Relaxed crystal structures

Ba6GeO8 (Fm-3m), relaxed in r2SCAN:
{"group": "Fm-3m", "cell": {"a": 10.657}, "sites": [["Ba", "24d", 0, 0.25, 0.25], ["Ge", "4a", 0, 0, 0], ["O", "8c", 0.25, 0.25, 0.25], ["O", "24e", 0.1892, 0, 0]]}
